Relaxed structures from a DFT study of these cases:
- the etch reaction 1/2 Ga2O3(s) + 3 HCOOH(g) → Ga(HCOO)3(g) + 1.5 H2O(g) of bulk Ga2O3 (C2/m)
- a top Ga atom (originally bonded to 3 O) carrying 3 HCOO (the surface has 3 H on its O atoms) on bare β-Ga2O3(010)
- a top Ga atom (originally bonded to 3 O) carrying 2 HCOO (the surface has 2 H on its O atoms) on bare β-Ga2O3(010)
- the reaction Ga(HCOO)3* + 3 H* (on O) → Ga vacancy holding 3 H + Ga(HCOO)3(g) at a top Ga atom (originally bonded to 3 O) on bare β-Ga2O3(010)
- the reaction Ga(HCOO)2* + HCOOH(g) → Ga(HCOO)3* + H* (on O) at a top Ga atom (originally bonded to 3 O) on bare β-Ga2O3(010)
- the reaction Ga* + 3 HCOOH(g) → Ga vacancy holding 3 H + Ga(HCOO)3(g) at a top Ga atom (originally bonded to 3 O) on bare β-Ga2O3(010)

They can include metastable forms and reference structures, such as a clean host or a free molecule. Learned potentials proposed many of the starting structures, and made any amorphous part.

A slab (C3Ga48H6O78), relaxed in r2SCAN+rVV10 with the first 40 atoms held:
135
Lattice="11.595 0 0 -2.9132 11.8541 0 0 0 27.5" pbc="T T F"
O 1.456 0.069 6.014
O 7.253 0.069 6.014
O 1.499 3.641 6.036
O 7.296 3.641 6.036
O 4.134 3.983 6
O 9.931 3.983 6
O -1.263 7.878 6
O 4.535 7.878 6
O 1.372 8.219 6.035
O 7.17 8.219 6.035
O 1.416 11.791 6.014
O 7.213 11.791 6.014
Ga 1.415 1.8 6.404
Ga 7.213 1.8 6.404
Ga -0.049 4.481 6.366
Ga 5.748 4.481 6.366
Ga 2.92 7.38 6.366
Ga 8.718 7.38 6.366
Ga 1.456 10.06 6.404
Ga 7.253 10.06 6.404
Ga 4.34 0.983 7.488
Ga 10.137 0.983 7.488
Ga 3.006 4.064 7.471
Ga 8.803 4.064 7.471
Ga -0.135 7.796 7.471
Ga 5.663 7.796 7.471
Ga -1.469 10.877 7.488
Ga 4.329 10.877 7.488
O 0.099 5.854 7.574
O 5.896 5.854 7.574
O 2.772 6.006 7.574
O 8.57 6.006 7.574
O 0.068 2.008 7.723
O 5.866 2.008 7.723
O 2.818 2.07 7.684
O 8.616 2.07 7.684
O 0.053 9.79 7.684
O 5.85 9.79 7.684
O 2.803 9.852 7.722
O 8.6 9.852 7.722
O 4.183 4.063 9.038
O 9.988 4.073 9.047
O -1.318 7.805 9.048
O 4.301 0.013 9.11
O 10.096 0.026 9.108
O 1.547 3.872 9.112
O 7.366 3.866 9.094
O 4.488 7.781 9.071
O 1.317 8 9.141
O 7.099 7.993 9.127
O -1.414 11.839 9.1
Ga 7.138 1.863 9.223
Ga 0.008 4.924 9.193
Ga 5.807 4.893 9.152
Ga 2.87 6.945 9.189
Ga 8.649 6.968 9.178
Ga 1.578 9.971 9.239
O 4.367 11.809 9.163
Ga 1.332 1.89 9.25
Ga 7.316 9.973 9.251
Ga 2.977 3.996 10.51
Ga 8.784 4.048 10.507
Ga -0.143 7.844 10.526
Ga 4.319 1.036 10.631
O 2.778 2.057 10.627
O 5.851 5.914 10.643
Ga 5.669 7.832 10.582
Ga -1.471 10.854 10.625
Ga 10.124 1.013 10.658
O 0.152 1.852 10.74
O 5.939 1.889 10.719
O 8.563 2.053 10.653
O 2.781 5.899 10.673
O 0.037 5.952 10.697
O 8.639 5.96 10.686
O 0.109 9.806 10.7
O 5.884 9.794 10.654
O 8.519 9.979 10.746
O 2.751 9.984 10.753
Ga 4.368 10.871 10.785
O 7.323 3.886 12.017
O 4.212 3.955 12.022
O 10.044 3.997 12.011
O 1.46 3.852 12.11
O 4.425 7.73 12.095
O -1.394 7.933 12.075
O 4.28 0.057 12.241
O 10.003 0.066 12.228
Ga 7.174 1.898 12.209
Ga 5.765 4.882 12.158
O 7.111 7.947 12.162
O 1.389 7.985 12.156
Ga 1.555 9.978 12.238
Ga -0.017 4.964 12.291
Ga 2.859 6.82 12.286
Ga 8.654 6.935 12.279
Ga 7.306 9.992 12.333
O -1.342 11.782 12.259
Ga 1.154 1.866 12.406
O 4.338 11.851 12.412
Ga 8.753 4.094 13.323
Ga 2.883 4.077 13.357
Ga -0.053 7.721 13.373
Ga -1.489 10.388 13.443
Ga 5.641 7.818 13.498
O 5.8 9.663 13.463
Ga 4.201 1.22 13.643
O 5.761 2.254 13.625
Ga 9.996 1.176 13.744
O 2.734 2.27 13.712
O 8.499 2.318 13.688
O 5.969 5.906 13.688
O 2.842 9.925 13.681
O -0.02 1.954 13.793
O 2.905 5.805 13.791
O 8.51 5.826 13.761
O -0.064 5.995 13.784
O 0.094 9.558 13.779
O 8.503 9.848 13.789
H 6.957 5.85 13.915
Ga 4.534 10.824 14.055
H 6.275 2.021 14.414
H 2.487 9.465 14.448
O 6.096 11.848 14.918
O 4.144 0.297 15.313
O 6.371 0.262 15.321
O 5.244 7.728 15.394
C 2.349 11.852 15.831
O 4.406 9.772 15.885
C 9.095 0.486 16.149
C 4.828 8.629 16.17
O 9.798 1.433 16.4
H 2.303 11.335 16.799
H 5.573 11.798 16.882
H 4.825 8.351 17.235

A slab (C3Ga48H6O78), relaxed in r2SCAN+rVV10 with the first 40 atoms held:
135
Lattice="11.595 0 0 -2.9132 11.8541 0 0 0 27.5" pbc="T T F"
O 1.456 0.069 6.014
O 7.253 0.069 6.014
O 1.499 3.641 6.036
O 7.296 3.641 6.036
O 4.134 3.983 6
O 9.931 3.983 6
O -1.263 7.878 6
O 4.535 7.878 6
O 1.372 8.219 6.035
O 7.17 8.219 6.035
O 1.416 11.791 6.014
O 7.213 11.791 6.014
Ga 1.415 1.8 6.404
Ga 7.213 1.8 6.404
Ga -0.049 4.481 6.366
Ga 5.748 4.481 6.366
Ga 2.92 7.38 6.366
Ga 8.718 7.38 6.366
Ga 1.456 10.06 6.404
Ga 7.253 10.06 6.404
Ga 4.34 0.983 7.488
Ga 10.137 0.983 7.488
Ga 3.006 4.064 7.471
Ga 8.803 4.064 7.471
Ga -0.135 7.796 7.471
Ga 5.663 7.796 7.471
Ga -1.469 10.877 7.488
Ga 4.329 10.877 7.488
O 0.099 5.854 7.574
O 5.896 5.854 7.574
O 2.772 6.006 7.574
O 8.57 6.006 7.574
O 0.068 2.008 7.723
O 5.866 2.008 7.723
O 2.818 2.07 7.684
O 8.616 2.07 7.684
O 0.053 9.79 7.684
O 5.85 9.79 7.684
O 2.803 9.852 7.722
O 8.6 9.852 7.722
O 4.182 4.059 9.039
O 9.988 4.074 9.043
O -1.317 7.806 9.046
O 4.3 0.016 9.11
O 10.095 0.024 9.107
O 1.549 3.872 9.109
O 7.365 3.863 9.094
O 4.488 7.783 9.069
O 1.317 8.004 9.144
O 7.096 7.994 9.124
O -1.415 11.835 9.106
Ga 1.336 1.889 9.248
Ga 7.141 1.861 9.223
Ga 0.009 4.923 9.192
Ga 5.805 4.89 9.151
Ga 2.869 6.948 9.188
Ga 8.648 6.971 9.176
Ga 1.575 9.973 9.24
Ga 7.318 9.971 9.248
O 4.369 11.808 9.164
Ga 2.975 3.999 10.512
Ga 8.784 4.052 10.502
Ga -0.145 7.844 10.527
Ga 4.319 1.038 10.632
O 2.777 2.057 10.629
O 5.844 5.907 10.643
Ga 5.668 7.825 10.581
Ga -1.477 10.858 10.64
Ga 10.13 1.012 10.654
O 0.154 1.856 10.734
O 5.944 1.88 10.721
O 8.567 2.05 10.655
O 2.784 5.902 10.671
O 0.042 5.951 10.695
O 8.629 5.963 10.683
O 0.105 9.813 10.706
O 5.885 9.795 10.666
O 8.52 9.968 10.739
O 2.747 9.994 10.755
Ga 4.367 10.872 10.787
O 4.215 3.95 12.024
O 7.327 3.881 12.018
O 10.042 4.01 11.997
O 1.474 3.864 12.099
O 4.412 7.739 12.085
O -1.395 7.921 12.067
O 4.269 0.065 12.246
O 10.03 0.054 12.223
Ga 7.181 1.895 12.21
Ga 5.768 4.876 12.159
O 7.091 7.934 12.15
O 1.381 7.991 12.157
Ga 1.547 9.985 12.237
Ga -0.014 4.963 12.291
Ga 2.848 6.825 12.284
Ga 8.647 6.939 12.276
Ga 7.293 9.97 12.317
O -1.368 11.789 12.283
Ga 1.156 1.884 12.401
O 4.363 11.849 12.417
Ga 8.761 4.088 13.315
Ga 2.888 4.08 13.359
Ga -0.063 7.726 13.375
Ga 5.61 7.805 13.497
O 5.807 9.645 13.506
Ga -1.509 10.396 13.473
Ga 4.208 1.228 13.648
O 5.773 2.258 13.622
Ga 10.015 1.176 13.725
O -0.063 2.074 13.741
O 2.734 2.272 13.719
O 8.51 2.311 13.698
O 5.978 5.905 13.687
O 2.836 9.94 13.674
O 2.906 5.809 13.788
O 8.51 5.822 13.756
O -0.062 5.998 13.784
O 0.08 9.564 13.785
O 8.5 9.771 13.752
H 6.972 5.852 13.902
Ga 4.544 10.831 14.069
H 6.293 2.019 14.405
H 2.442 9.543 14.457
O 6.213 11.834 14.929
O 4.229 0.341 15.338
O 6.459 0.281 15.292
O 5.032 7.664 15.347
C 5.358 0.052 15.839
C 7.038 11.324 15.844
O 4.319 9.745 15.884
O 8.138 11.77 16.043
C 4.568 8.541 16.122
H 6.6 10.488 16.4
H 2.419 11.436 16.83
H 4.349 8.184 17.14

A slab (C3Ga48H6O78), relaxed in r2SCAN+rVV10 with the first 40 atoms held:
135
Lattice="11.595 0 0 -2.9132 11.8541 0 0 0 27.5" pbc="T T F"
O 1.456 0.069 6.014
O 7.253 0.069 6.014
O 1.499 3.641 6.036
O 7.296 3.641 6.036
O 4.134 3.983 6
O 9.931 3.983 6
O -1.263 7.878 6
O 4.535 7.878 6
O 1.372 8.219 6.035
O 7.17 8.219 6.035
O 1.416 11.791 6.014
O 7.213 11.791 6.014
Ga 1.415 1.8 6.404
Ga 7.213 1.8 6.404
Ga -0.049 4.481 6.366
Ga 5.748 4.481 6.366
Ga 2.92 7.38 6.366
Ga 8.718 7.38 6.366
Ga 1.456 10.06 6.404
Ga 7.253 10.06 6.404
Ga 4.34 0.983 7.488
Ga 10.137 0.983 7.488
Ga 3.006 4.064 7.471
Ga 8.803 4.064 7.471
Ga -0.135 7.796 7.471
Ga 5.663 7.796 7.471
Ga -1.469 10.877 7.488
Ga 4.329 10.877 7.488
O 0.099 5.854 7.574
O 5.896 5.854 7.574
O 2.772 6.006 7.574
O 8.57 6.006 7.574
O 0.068 2.008 7.723
O 5.866 2.008 7.723
O 2.818 2.07 7.684
O 8.616 2.07 7.684
O 0.053 9.79 7.684
O 5.85 9.79 7.684
O 2.803 9.852 7.722
O 8.6 9.852 7.722
O 4.186 4.066 9.031
O 9.989 4.071 9.047
O -1.32 7.806 9.046
O 4.302 0.012 9.11
O 10.098 0.028 9.109
O 1.549 3.873 9.11
O 7.367 3.869 9.096
O 4.484 7.78 9.069
O 1.318 7.995 9.144
O 7.096 7.993 9.129
O -1.415 11.833 9.1
Ga 1.333 1.886 9.248
Ga 7.139 1.867 9.224
Ga 0.007 4.923 9.192
Ga 5.811 4.897 9.153
Ga 2.869 6.94 9.194
Ga 8.646 6.968 9.18
Ga 1.581 9.969 9.24
Ga 7.317 9.973 9.25
O 4.371 11.812 9.162
Ga 2.98 3.988 10.497
Ga 8.791 4.055 10.516
Ga -0.148 7.839 10.523
Ga 4.322 1.037 10.631
O 2.774 2.049 10.617
O 5.841 5.918 10.646
Ga 5.661 7.838 10.582
Ga -1.465 10.844 10.622
Ga 10.121 1.022 10.654
O 0.152 1.854 10.737
O 5.942 1.889 10.721
O 8.56 2.059 10.654
O 0.041 5.947 10.698
O 2.793 5.895 10.687
O 8.64 5.964 10.687
O 0.115 9.798 10.701
O 5.893 9.8 10.657
O 2.757 9.989 10.75
O 8.521 9.972 10.746
Ga 4.374 10.876 10.786
O 4.211 3.91 11.996
O 7.319 3.901 12.021
O 10.033 3.985 12.023
O 1.453 3.847 12.11
Ga 5.762 4.863 12.144
O 4.422 7.787 12.095
O -1.378 7.924 12.078
O 4.282 0.05 12.237
O 10.009 0.082 12.229
Ga 7.18 1.908 12.212
O 7.109 7.922 12.172
O 1.418 7.985 12.168
Ga 1.571 9.973 12.238
Ga -0.035 4.955 12.291
Ga 2.884 6.831 12.29
Ga 8.661 6.918 12.302
Ga 7.317 10.012 12.33
O -1.34 11.771 12.255
O 7.257 0.005 12.411
Ga 1.146 1.847 12.403
Ga 2.876 4.033 13.324
Ga 8.725 4.136 13.35
Ga -0.039 7.714 13.371
Ga -1.477 10.374 13.44
Ga 5.692 7.837 13.484
O 5.822 9.682 13.465
Ga 4.208 1.201 13.645
O 5.755 2.256 13.626
Ga 9.987 1.206 13.741
O 2.73 2.24 13.708
O 8.488 2.341 13.688
O 5.692 5.875 13.695
O 2.851 9.944 13.69
O -0.015 1.953 13.797
O 3.051 5.763 13.793
O 8.614 5.858 13.774
O 0.078 5.99 13.778
O 0.107 9.553 13.78
O 8.513 9.841 13.779
H 4.75 5.779 14.007
Ga 4.547 10.836 14.054
H 6.275 2.04 14.415
H 2.475 9.517 14.466
O 9.011 0.013 14.916
O 4.155 0.297 15.323
O 6.383 0.277 15.339
O 5.249 7.738 15.378
C 5.275 0.023 15.853
O 4.423 9.783 15.882
C 9.097 0.504 16.148
C 4.829 8.634 16.158
O 9.793 1.457 16.397
H 2.314 11.393 16.838
H 5.585 11.809 16.883
H 4.805 8.343 17.22

A slab (C3Ga48H6O78), relaxed in r2SCAN+rVV10 with the first 40 atoms held:
135
Lattice="11.595 0 0 -2.9132 11.8541 0 0 0 27.5" pbc="T T F"
O 1.456 0.069 6.014
O 7.253 0.069 6.014
O 1.499 3.641 6.036
O 7.296 3.641 6.036
O 4.134 3.983 6
O 9.931 3.983 6
O -1.263 7.878 6
O 4.535 7.878 6
O 1.372 8.219 6.035
O 7.17 8.219 6.035
O 1.416 11.791 6.014
O 7.213 11.791 6.014
Ga 1.415 1.8 6.404
Ga 7.213 1.8 6.404
Ga -0.049 4.481 6.366
Ga 5.748 4.481 6.366
Ga 2.92 7.38 6.366
Ga 8.718 7.38 6.366
Ga 1.456 10.06 6.404
Ga 7.253 10.06 6.404
Ga 4.34 0.983 7.488
Ga 10.137 0.983 7.488
Ga 3.006 4.064 7.471
Ga 8.803 4.064 7.471
Ga -0.135 7.796 7.471
Ga 5.663 7.796 7.471
Ga -1.469 10.877 7.488
Ga 4.329 10.877 7.488
O 0.099 5.854 7.574
O 5.896 5.854 7.574
O 2.772 6.006 7.574
O 8.57 6.006 7.574
O 0.068 2.008 7.723
O 5.866 2.008 7.723
O 2.818 2.07 7.684
O 8.616 2.07 7.684
O 0.053 9.79 7.684
O 5.85 9.79 7.684
O 2.803 9.852 7.722
O 8.6 9.852 7.722
O 4.195 4.048 9.046
O 9.98 4.071 9.039
O -1.32 7.795 9.048
O 4.291 0.015 9.11
O 10.096 0.036 9.123
O 1.568 3.862 9.099
O 7.357 3.869 9.111
O 4.491 7.802 9.074
O 1.306 7.982 9.11
O 7.101 8.015 9.139
O -1.411 11.828 9.108
O 4.371 11.817 9.149
Ga 1.347 1.881 9.233
Ga 7.133 1.867 9.237
Ga 0.014 4.899 9.179
Ga 5.804 4.902 9.158
Ga 2.873 6.961 9.181
Ga 8.643 6.971 9.178
Ga 1.549 9.967 9.211
Ga 7.316 9.987 9.263
Ga 2.992 3.993 10.518
Ga 8.781 4.049 10.505
Ga -0.131 7.797 10.518
O 5.847 5.97 10.626
Ga 5.669 7.88 10.589
Ga -1.479 10.842 10.639
Ga 4.341 0.996 10.661
Ga 10.139 1.026 10.678
O 0.173 1.863 10.717
O 5.953 1.862 10.73
O 2.797 2.041 10.664
O 8.567 2.051 10.672
O 0.054 5.906 10.686
O 2.853 5.898 10.654
O 8.602 5.968 10.689
O 0.091 9.781 10.677
O 5.866 9.823 10.694
O 2.74 9.952 10.686
O 8.496 9.999 10.771
Ga 4.328 10.891 10.765
O 1.573 3.9 12.04
O 10.033 4.021 11.98
O 7.317 3.89 12.05
O 4.302 3.999 12.06
O -1.382 7.9 12.061
O 1.363 7.898 12.06
Ga 5.833 4.999 12.158
O 4.409 7.758 12.153
O 7.094 7.982 12.189
Ga 1.514 9.919 12.178
O 1.335 11.827 12.239
O 10.05 0.109 12.293
Ga 1.279 1.886 12.329
Ga 7.194 1.866 12.277
Ga 0.014 4.896 12.282
Ga 2.846 6.758 12.285
Ga 8.649 6.961 12.275
O -1.358 11.778 12.275
Ga 7.306 10.028 12.392
O 4.321 11.828 12.404
H 3.522 8.973 12.813
H 5.173 2.881 12.909
Ga 8.768 4.111 13.317
Ga -0.031 7.666 13.346
Ga 2.92 4.062 13.383
O 2.974 9.575 13.377
O 5.65 2.224 13.475
Ga -1.437 10.389 13.477
O 0.048 2.268 13.617
Ga 5.662 7.86 13.571
O 5.827 9.721 13.61
Ga 4.204 1.056 13.733
Ga 10.156 1.315 13.715
O 2.811 2.255 13.675
O 8.582 2.329 13.694
O 6.02 5.961 13.72
O 0.135 9.503 13.72
O 2.931 5.788 13.811
O 8.53 5.847 13.759
O -0.027 5.942 13.769
O 8.56 9.802 13.787
H 7.02 5.895 13.935
Ga 4.322 10.742 14.038
O 2.593 11.714 14.851
O 8.144 0.119 15.201
O 0.478 11.824 15.259
O 10.319 0.418 15.414
O 5.039 7.687 15.387
C 1.589 11.284 15.498
C 6.312 11.796 15.81
O 4.084 9.684 15.855
C 4.449 8.526 16.128
H 1.705 10.487 16.232
H 6.324 11.232 16.751
H 4.238 8.159 17.144

A slab (C3Ga48H6O78), relaxed in r2SCAN+rVV10 with the first 40 atoms held:
135
Lattice="11.595 0 0 -2.9132 11.8541 0 0 0 27.5" pbc="T T F"
O 1.456 0.069 6.014
O 7.253 0.069 6.014
O 1.499 3.641 6.036
O 7.296 3.641 6.036
O 4.134 3.983 6
O 9.931 3.983 6
O -1.263 7.878 6
O 4.535 7.878 6
O 1.372 8.219 6.035
O 7.17 8.219 6.035
O 1.416 11.791 6.014
O 7.213 11.791 6.014
Ga 1.415 1.8 6.404
Ga 7.213 1.8 6.404
Ga -0.049 4.481 6.366
Ga 5.748 4.481 6.366
Ga 2.92 7.38 6.366
Ga 8.718 7.38 6.366
Ga 1.456 10.06 6.404
Ga 7.253 10.06 6.404
Ga 4.34 0.983 7.488
Ga 10.137 0.983 7.488
Ga 3.006 4.064 7.471
Ga 8.803 4.064 7.471
Ga -0.135 7.796 7.471
Ga 5.663 7.796 7.471
Ga -1.469 10.877 7.488
Ga 4.329 10.877 7.488
O 0.099 5.854 7.574
O 5.896 5.854 7.574
O 2.772 6.006 7.574
O 8.57 6.006 7.574
O 0.068 2.008 7.723
O 5.866 2.008 7.723
O 2.818 2.07 7.684
O 8.616 2.07 7.684
O 0.053 9.79 7.684
O 5.85 9.79 7.684
O 2.803 9.852 7.722
O 8.6 9.852 7.722
O 4.186 4.082 9.045
O 10.003 4.075 9.018
O 4.289 0.013 9.116
O 10.095 0.011 9.111
O 1.566 3.877 9.102
O 7.35 3.874 9.117
O -1.324 7.785 9.058
O 4.502 7.798 9.087
O 1.301 7.986 9.123
O 7.113 7.997 9.143
O -1.425 11.841 9.102
O 4.349 11.811 9.13
Ga 1.334 1.894 9.244
Ga 0.022 4.913 9.175
Ga 5.806 4.918 9.18
Ga 8.65 6.942 9.182
Ga 2.873 6.964 9.185
Ga 1.531 9.96 9.19
Ga 7.319 9.967 9.246
Ga 7.128 1.874 9.278
Ga 2.984 4.033 10.519
Ga 8.826 3.988 10.485
Ga 10.106 1.035 10.637
O 2.768 2.073 10.639
O 8.595 2.084 10.586
Ga -0.158 7.794 10.554
Ga 5.691 7.85 10.609
O 0.052 9.784 10.619
Ga 4.301 1.032 10.651
O 0.134 1.87 10.729
O 0.037 5.919 10.679
O 5.849 5.942 10.688
O 8.612 5.891 10.673
O 2.835 5.95 10.689
O 5.891 9.804 10.695
O 2.706 9.935 10.73
Ga 4.316 10.805 10.675
Ga -1.476 10.892 10.657
O 5.922 1.861 10.766
O 8.527 10.002 10.752
O 4.235 3.978 12.014
O 10.036 3.975 12.029
O 1.49 3.906 12.061
O -1.38 7.869 12.087
O 1.372 7.969 12.144
O 7.181 7.967 12.141
Ga 1.348 9.942 12.066
O 1.583 0.01 12.218
O 7.213 3.798 12.158
Ga 5.754 4.932 12.223
Ga 8.678 6.874 12.245
O 4.443 7.891 12.164
O 1.377 11.844 12.225
O 4.412 11.839 12.241
O 9.934 0.064 12.256
Ga 1.233 1.938 12.339
Ga -0.019 4.977 12.291
Ga 2.879 6.891 12.301
Ga 7.456 9.982 12.32
Ga 6.848 1.869 12.49
H 5.362 11.745 12.484
Ga 8.707 4.02 13.312
Ga 2.915 4.134 13.345
Ga -0.128 7.765 13.515
Ga 5.651 7.892 13.559
O 0.268 9.641 13.596
Ga 4.09 1.109 13.72
Ga 10.074 1.268 13.691
O 8.526 2.244 13.743
O 2.732 2.358 13.688
O 8.518 5.776 13.738
O 5.992 6.007 13.741
O 0.088 1.971 13.789
O 3.003 5.852 13.779
O 0.009 5.981 13.77
O 6.288 9.628 13.814
O 8.748 10.186 13.836
Ga -1.142 10.814 13.751
O 5.675 1.875 13.89
H 6.985 5.909 13.941
O 2.793 0.115 14.876
H 2.257 0.895 15.099
O -1.299 8.189 15.089
Ga 7.526 9.706 15.228
O 9.932 0.21 15.314
O 4.781 7.971 15.307
C 9.36 7.524 15.586
O 8.188 7.977 15.774
H 9.538 6.497 15.917
C 10.825 0.163 16.217
C 5.043 8.698 16.302
O 6.043 9.431 16.508
O 8.393 10.917 16.565
H 11.175 1.084 16.696
H 4.296 8.675 17.107

A slab (C3Ga48H6O78), relaxed in r2SCAN+rVV10 with the first 40 atoms held:
135
Lattice="11.595 0 0 -2.9132 11.8541 0 0 0 27.5" pbc="T T F"
O 1.456 0.069 6.014
O 7.253 0.069 6.014
O 1.499 3.641 6.036
O 7.296 3.641 6.036
O 4.134 3.983 6
O 9.931 3.983 6
O -1.263 7.878 6
O 4.535 7.878 6
O 1.372 8.219 6.035
O 7.17 8.219 6.035
O 1.416 11.791 6.014
O 7.213 11.791 6.014
Ga 1.415 1.8 6.404
Ga 7.213 1.8 6.404
Ga -0.049 4.481 6.366
Ga 5.748 4.481 6.366
Ga 2.92 7.38 6.366
Ga 8.718 7.38 6.366
Ga 1.456 10.06 6.404
Ga 7.253 10.06 6.404
Ga 4.34 0.983 7.488
Ga 10.137 0.983 7.488
Ga 3.006 4.064 7.471
Ga 8.803 4.064 7.471
Ga -0.135 7.796 7.471
Ga 5.663 7.796 7.471
Ga -1.469 10.877 7.488
Ga 4.329 10.877 7.488
O 0.099 5.854 7.574
O 5.896 5.854 7.574
O 2.772 6.006 7.574
O 8.57 6.006 7.574
O 0.068 2.008 7.723
O 5.866 2.008 7.723
O 2.818 2.07 7.684
O 8.616 2.07 7.684
O 0.053 9.79 7.684
O 5.85 9.79 7.684
O 2.803 9.852 7.722
O 8.6 9.852 7.722
O 4.187 4.081 9.047
O 9.998 4.079 9.02
O 4.29 0.014 9.116
O 10.095 0.009 9.104
O 1.567 3.881 9.098
O 7.343 3.872 9.123
O -1.327 7.783 9.056
O 4.496 7.799 9.084
O 1.298 7.986 9.122
O 7.108 7.994 9.143
O -1.425 11.842 9.101
O 4.355 11.808 9.139
Ga 1.335 1.896 9.242
Ga 0.021 4.912 9.176
Ga 5.804 4.922 9.182
Ga 8.647 6.942 9.183
Ga 2.868 6.964 9.185
Ga 1.531 9.961 9.191
Ga 7.321 9.966 9.239
Ga 7.127 1.872 9.283
Ga 2.981 4.033 10.518
Ga 8.82 3.99 10.485
Ga 10.103 1.037 10.627
O 2.77 2.075 10.636
O 8.59 2.085 10.588
Ga -0.164 7.794 10.554
Ga 5.681 7.85 10.604
O 0.047 9.783 10.616
Ga 4.298 1.027 10.657
O 0.129 1.887 10.717
O 0.031 5.919 10.68
O 5.842 5.946 10.69
O 8.601 5.894 10.676
O 2.833 5.951 10.689
O 5.891 9.801 10.696
O 2.703 9.939 10.73
O 8.53 9.982 10.738
Ga 4.323 10.806 10.685
Ga -1.483 10.89 10.654
O 5.94 1.818 10.789
O 4.231 3.974 12.015
O 10.025 3.978 12.031
O 1.483 3.909 12.058
O -1.389 7.867 12.085
O 1.365 7.971 12.146
Ga 1.34 9.942 12.065
O 1.561 0.013 12.214
O 9.965 0.067 12.221
O 7.197 3.799 12.162
Ga 5.743 4.937 12.227
Ga 8.668 6.879 12.249
O 4.432 7.898 12.158
O 7.173 7.978 12.161
O 1.342 11.842 12.228
Ga 1.214 1.942 12.335
Ga -0.027 4.978 12.294
Ga 2.871 6.892 12.301
Ga 7.437 10.007 12.294
O 4.321 11.788 12.293
Ga 6.853 1.863 12.516
H 5.009 11.43 12.875
Ga 8.693 4.021 13.309
Ga 2.906 4.133 13.343
Ga -0.144 7.767 13.516
Ga 5.65 7.907 13.546
Ga 10.058 1.258 13.644
O 0.251 9.64 13.594
Ga 4.073 1.107 13.722
O 8.506 2.236 13.726
O 2.717 2.358 13.689
O 8.507 5.775 13.739
O 5.979 6.018 13.74
Ga -1.163 10.813 13.743
O 0.061 1.99 13.777
O 2.997 5.851 13.776
O 0 5.985 13.772
O 6.234 9.679 13.781
O 8.723 10.192 13.821
O 5.664 1.859 13.906
H 6.97 5.916 13.944
O 2.769 0.113 14.874
H 2.234 0.893 15.097
O -1.338 8.196 15.078
Ga 7.487 9.747 15.201
O 9.909 0.215 15.285
O 4.784 7.982 15.297
C 9.309 7.545 15.571
O 8.136 8.006 15.737
H 9.476 6.523 15.919
C 10.804 0.187 16.19
C 5.03 8.718 16.288
O 6.013 9.476 16.487
O 8.376 10.947 16.548
H 11.145 1.117 16.656
H 4.285 8.684 17.094
